Relaxed structures: FeSi

A uniaxial stress strained FeSi along [001]. Positive strain is tensile. The atoms and the rest of the lattice relaxed, so that the only stress is the imposed one.

FeSi (Pm-3m), relaxed in N12 (VASP):
{"group": "Pm-3m", "cell": {"a": 2.758}, "sites": [["Fe", "1a", 0, 0, 0], ["Si", "1b", 0.5, 0.5, 0.5]]}

FeSi (Pm-3m), relaxed in MS2 (GPAW):
{"group": "Pm-3m", "cell": {"a": 2.744}, "sites": [["Fe", "1a", 0, 0, 0], ["Si", "1b", 0.5, 0.5, 0.5]]}

FeSi (Pm-3m), -0.5% uniaxial strain along [001], relaxed in r2SCAN (our DFT code):
{"group": "P4/mmm", "cell": {"a": 2.729, "c": 2.713}, "sites": [["Fe", "1a", 0, 0, 0], ["Si", "1d", 0.5, 0.5, 0.5]]}

FeSi (Pm-3m), -0.5% uniaxial strain along [001], relaxed in PBEsol (our DFT code):
{"group": "P4/mmm", "cell": {"a": 2.735, "c": 2.718}, "sites": [["Fe", "1a", 0, 0, 0], ["Si", "1d", 0.5, 0.5, 0.5]]}

FeSi (Pm-3m), -0.5% uniaxial strain along [001], relaxed in LDA (VASP):
{"group": "P4/mmm", "cell": {"a": 2.721, "c": 2.704}, "sites": [["Fe", "1a", 0, 0, 0], ["Si", "1d", 0.5, 0.5, 0.5]]}

FeSi (Pm-3m), -0.5% uniaxial strain along [001], relaxed in N12 (VASP):
{"group": "P4/mmm", "cell": {"a": 2.761, "c": 2.745}, "sites": [["Fe", "1a", 0, 0, 0], ["Si", "1d", 0.5, 0.5, 0.5]]}

FeSi (Pm-3m), -0.5% uniaxial strain along [001], relaxed in MS2 (GPAW):
{"group": "P4/mmm", "cell": {"a": 2.747, "c": 2.73}, "sites": [["Fe", "1a", 0, 0, 0], ["Si", "1d", 0.5, 0.5, 0.5]]}

FeSi (Pm-3m), -0.5% uniaxial strain along [001], relaxed in HSE06 (our DFT code):
{"group": "P4/mmm", "cell": {"a": 2.713, "c": 2.697}, "sites": [["Fe", "1a", 0, 0, 0], ["Si", "1d", 0.5, 0.5, 0.5]]}

FeSi (Pm-3m), -1% uniaxial strain along [001], relaxed in r2SCAN (our DFT code):
{"group": "P4/mmm", "cell": {"a": 2.732, "c": 2.699}, "sites": [["Fe", "1a", 0, 0, 0], ["Si", "1d", 0.5, 0.5, 0.5]]}

FeSi (Pm-3m), -1% uniaxial strain along [001], relaxed in PBEsol (our DFT code):
{"group": "P4/mmm", "cell": {"a": 2.738, "c": 2.704}, "sites": [["Fe", "1a", 0, 0, 0], ["Si", "1d", 0.5, 0.5, 0.5]]}

FeSi (Pm-3m), -1% uniaxial strain along [001], relaxed in LDA (VASP):
{"group": "P4/mmm", "cell": {"a": 2.724, "c": 2.691}, "sites": [["Fe", "1a", 0, 0, 0], ["Si", "1d", 0.5, 0.5, 0.5]]}

FeSi (Pm-3m), -1% uniaxial strain along [001], relaxed in N12 (VASP):
{"group": "P4/mmm", "cell": {"a": 2.764, "c": 2.731}, "sites": [["Fe", "1a", 0, 0, 0], ["Si", "1d", 0.5, 0.5, 0.5]]}

FeSi (Pm-3m), -1% uniaxial strain along [001], relaxed in MS2 (GPAW):
{"group": "P4/mmm", "cell": {"a": 2.75, "c": 2.717}, "sites": [["Fe", "1a", 0, 0, 0], ["Si", "1d", 0.5, 0.5, 0.5]]}

FeSi (Pm-3m), -1% uniaxial strain along [001], relaxed in HSE06 (our DFT code):
{"group": "P4/mmm", "cell": {"a": 2.716, "c": 2.684}, "sites": [["Fe", "1a", 0, 0, 0], ["Si", "1d", 0.5, 0.5, 0.5]]}

FeSi (Pm-3m), -1.5% uniaxial strain along [001], relaxed in r2SCAN (our DFT code):
{"group": "P4/mmm", "cell": {"a": 2.736, "c": 2.686}, "sites": [["Fe", "1a", 0, 0, 0], ["Si", "1d", 0.5, 0.5, 0.5]]}

FeSi (Pm-3m), -1.5% uniaxial strain along [001], relaxed in PBEsol (our DFT code):
{"group": "P4/mmm", "cell": {"a": 2.741, "c": 2.69}, "sites": [["Fe", "1a", 0, 0, 0], ["Si", "1d", 0.5, 0.5, 0.5]]}

FeSi (Pm-3m), -1.5% uniaxial strain along [001], relaxed in LDA (VASP):
{"group": "P4/mmm", "cell": {"a": 2.727, "c": 2.677}, "sites": [["Fe", "1a", 0, 0, 0], ["Si", "1d", 0.5, 0.5, 0.5]]}

FeSi (Pm-3m), -1.5% uniaxial strain along [001], relaxed in N12 (VASP):
{"group": "P4/mmm", "cell": {"a": 2.768, "c": 2.717}, "sites": [["Fe", "1a", 0, 0, 0], ["Si", "1d", 0.5, 0.5, 0.5]]}

FeSi (Pm-3m), -1.5% uniaxial strain along [001], relaxed in MS2 (GPAW):
{"group": "P4/mmm", "cell": {"a": 2.753, "c": 2.703}, "sites": [["Fe", "1a", 0, 0, 0], ["Si", "1d", 0.5, 0.5, 0.5]]}

FeSi (Pm-3m), -1.5% uniaxial strain along [001], relaxed in HSE06 (our DFT code):
{"group": "P4/mmm", "cell": {"a": 2.719, "c": 2.67}, "sites": [["Fe", "1a", 0, 0, 0], ["Si", "1d", 0.5, 0.5, 0.5]]}

FeSi (Pm-3m), -1.5% uniaxial strain along [001], other dimensions held, relaxed in r2SCAN (our DFT code):
{"group": "P4/mmm", "cell": {"a": 2.726, "c": 2.686}, "sites": [["Fe", "1a", 0, 0, 0], ["Si", "1d", 0.5, 0.5, 0.5]]}

FeSi (Pm-3m), -1.5% uniaxial strain along [001], other dimensions held, relaxed in PBEsol (our DFT code):
{"group": "P4/mmm", "cell": {"a": 2.731, "c": 2.69}, "sites": [["Fe", "1a", 0, 0, 0], ["Si", "1d", 0.5, 0.5, 0.5]]}

FeSi (Pm-3m), -1.5% uniaxial strain along [001], other dimensions held, relaxed in LDA (VASP):
{"group": "P4/mmm", "cell": {"a": 2.718, "c": 2.677}, "sites": [["Fe", "1a", 0, 0, 0], ["Si", "1d", 0.5, 0.5, 0.5]]}

FeSi (Pm-3m), -1.5% uniaxial strain along [001], other dimensions held, relaxed in N12 (VASP):
{"group": "P4/mmm", "cell": {"a": 2.758, "c": 2.717}, "sites": [["Fe", "1a", 0, 0, 0], ["Si", "1d", 0.5, 0.5, 0.5]]}

FeSi (Pm-3m), -1.5% uniaxial strain along [001], other dimensions held, relaxed in MS2 (GPAW):
{"group": "P4/mmm", "cell": {"a": 2.744, "c": 2.703}, "sites": [["Fe", "1a", 0, 0, 0], ["Si", "1d", 0.5, 0.5, 0.5]]}

FeSi (Pm-3m), -1.5% uniaxial strain along [001], other dimensions held, relaxed in HSE06 (our DFT code):
{"group": "P4/mmm", "cell": {"a": 2.711, "c": 2.67}, "sites": [["Fe", "1a", 0, 0, 0], ["Si", "1d", 0.5, 0.5, 0.5]]}
